Relaxed structures: Pm-3m HoRh(110) on Fm-3m CdF2(110)

4 cells of HoRh(110) on 3 of CdF2(110), with [001] along [1-1-2]; the film is strained by −2.4% and −2.4% in the plane and +2.7% along its normal. The learned potential PET-MAD placed the film on the substrate, for up to three pairs of terminations. DFT then relaxed up to 6 Å on each side of the interface, with the rest of the substrate held and the rest of the film rigid, and the same atoms of each slab alone.

The interface (30 Cd, 60 F, 20 Ho and 20 Rh atoms), relaxed in r2SCAN+rVV10:
130
Lattice="3.8031 5.3784 0 -7.6063 5.3784 0 0 0 43.2" pbc="T T F"
F 0.003 1.417 6.829
F -3.805 3.964 6.822
F -0.002 3.964 6.822
F -3.8 6.795 6.829
F 0.003 6.795 6.829
F -3.805 9.342 6.822
Cd -1.9 2.69 7.019
Cd 1.903 2.69 7.019
Cd -1.9 8.069 7.019
Cd -3.804 5.378 8.67
Cd -0.001 5.378 8.67
Cd 3.802 5.378 8.67
F -5.707 4.059 8.805
F -1.903 4.059 8.805
F 1.9 4.059 8.805
F -5.705 6.697 8.802
F -1.901 6.697 8.802
F 1.902 6.697 8.802
F -3.805 4.034 10.65
F -0.002 4.034 10.65
F -3.805 9.412 10.65
F -0.001 1.342 10.65
Cd -1.903 2.689 10.686
Cd 1.901 2.689 10.686
F -3.804 6.721 10.65
F -0.001 6.721 10.65
Cd -1.903 8.067 10.686
Cd 0 0 12.551
F -1.902 1.345 12.551
F -5.705 4.034 12.551
F -1.902 4.034 12.551
F 1.902 4.034 12.551
Cd -3.803 5.378 12.551
Cd 0 5.378 12.551
F -5.705 6.723 12.551
F -1.902 6.723 12.551
F 0 1.345 14.453
Cd -1.902 2.689 14.453
Cd 1.902 2.689 14.453
F -3.803 4.034 14.453
F 0 4.034 14.453
F -3.803 6.723 14.453
F 0 6.723 14.453
Cd -1.902 8.068 14.453
F -3.803 9.412 14.453
Cd 0 0 16.354
F -1.902 1.345 16.354
F -5.705 4.034 16.354
F -1.902 4.034 16.354
F 1.902 4.034 16.354
Cd -3.803 5.378 16.354
Cd 0 5.378 16.354
F -5.705 6.723 16.354
F -1.902 6.723 16.354
F 0 1.345 18.256
Cd -1.902 2.689 18.256
Cd 1.902 2.689 18.256
F -3.803 4.034 18.256
F 0 4.034 18.256
F -3.803 6.723 18.256
F 0 6.723 18.256
Cd -1.902 8.068 18.256
F -3.803 9.412 18.256
Cd -3.787 5.393 20.081
F -1.863 6.687 20.104
F 1.863 6.693 20.146
F -5.571 4.015 20.233
F 1.842 4.052 20.192
Cd -0.026 5.343 20.164
Cd -7.581 5.362 20.165
F -5.674 6.732 20.163
F -1.975 4.003 20.315
F 0.012 1.297 22.026
Cd -1.887 2.523 22.038
Cd 1.788 2.727 21.98
F -3.669 6.54 22.031
Cd -1.872 7.944 21.963
F -3.75 9.28 21.986
F -0.04 6.551 22.179
F -0.087 3.977 22.343
F -3.872 3.657 22.852
Cd -4.817 5.915 23.806
F -4.739 8.154 24.035
Cd -0.298 5.307 24.21
Cd -3.18 9.883 24.224
F -2.049 2.385 24.255
F 2.209 5.154 24.384
F -1.838 7.69 24.352
F -2.703 5.209 24.487
F 0.486 2.175 24.594
Ho -3.78 3.333 25.178
Ho 1.707 3.442 25.866
Ho -0.965 1.302 25.989
Ho -2.61 6.624 26.277
Rh -5.133 5.599 26.52
Rh 0.248 6.22 26.707
Rh -1.064 3.922 26.79
Rh -3.341 9.31 26.863
Ho -2.778 2.718 28.678
Rh 2.026 5.347 28.838
Ho -4.641 7.997 28.83
Rh 0.139 2.648 28.889
Rh -3.68 5.348 28.858
Ho -6.599 5.429 28.892
Rh -1.773 8.033 28.882
Ho -0.839 5.371 28.977
Ho -0.876 1.36 31.268
Ho -4.679 4.049 31.268
Rh -1.826 4.049 31.268
Ho 1.026 4.049 31.268
Rh -5.63 6.738 31.268
Ho -2.777 6.738 31.268
Rh 0.075 6.738 31.268
Rh -3.728 9.427 31.268
Ho -2.776 2.705 33.736
Ho -6.579 5.394 33.736
Ho -0.874 5.394 33.736
Ho -4.677 8.084 33.736
Rh 0.077 2.703 33.826
Rh -3.727 5.392 33.826
Rh 1.978 5.392 33.826
Rh -1.825 8.082 33.826
Rh -1.823 4.048 36.009
Rh -5.626 6.737 36.009
Rh 0.078 6.737 36.009
Rh -3.725 9.426 36.009
Ho -0.875 1.363 36.31
Ho -4.678 4.052 36.31
Ho 1.027 4.052 36.31
Ho -2.776 6.741 36.31

The strained slab of Pm-3m HoRh(110) alone (20 Ho and 20 Rh atoms), relaxed in r2SCAN+rVV10:
40
Lattice="3.8031 5.3784 0 -7.6063 5.3784 0 0 0 24" pbc="T T F"
Ho -0.598 1.217 7.04
Ho -4.402 3.906 7.04
Ho 1.303 3.906 7.04
Ho -2.5 6.595 7.04
Rh -1.549 3.905 7.34
Rh -5.352 6.595 7.34
Rh 0.353 6.595 7.34
Rh -3.45 9.284 7.34
Rh 0.352 2.561 9.52
Rh -3.451 5.25 9.52
Rh 2.254 5.25 9.52
Rh -1.55 7.939 9.52
Ho -2.5 2.561 9.564
Ho -6.303 5.25 9.564
Ho -0.599 5.25 9.564
Ho -4.402 7.939 9.564
Ho -0.599 1.216 11.998
Ho -4.402 3.906 11.998
Rh -1.55 3.906 11.998
Ho 1.303 3.906 11.998
Rh -5.353 6.595 11.998
Ho -2.5 6.595 11.998
Rh 0.352 6.595 11.998
Rh -3.451 9.284 11.998
Ho -2.499 2.562 14.466
Ho -6.302 5.251 14.466
Ho -0.597 5.251 14.466
Ho -4.4 7.94 14.466
Rh 0.353 2.56 14.556
Rh -3.45 5.249 14.556
Rh 2.255 5.249 14.556
Rh -1.548 7.938 14.556
Rh -1.546 3.904 16.739
Rh -5.349 6.593 16.739
Rh 0.355 6.593 16.739
Rh -3.448 9.283 16.739
Ho -0.598 1.219 17.04
Ho -4.401 3.909 17.04
Ho 1.304 3.909 17.04
Ho -2.499 6.598 17.04
